Relaxed structures from a DFT study of Pd5B2 (C2/c)

They can include metastable forms and reference structures, such as a clean host or a free molecule. Learned potentials proposed many of the starting structures, and made any amorphous part.

A crystal (Pd5B2), relaxed in rev-vdW-DF2:
{"group": "C2/c", "cell": {"a": 12.874, "b": 4.978, "c": 5.493, "beta": 97.13}, "sites": [["B", "8f", 0.1144, 0.2977, 0.5782], ["Pd", "4e", 0, 0.429, 0.25], ["Pd", "8f", 0.096, 0.0928, 0.92], ["Pd", "8f", 0.2125, 0.4283, 0.3134]]}
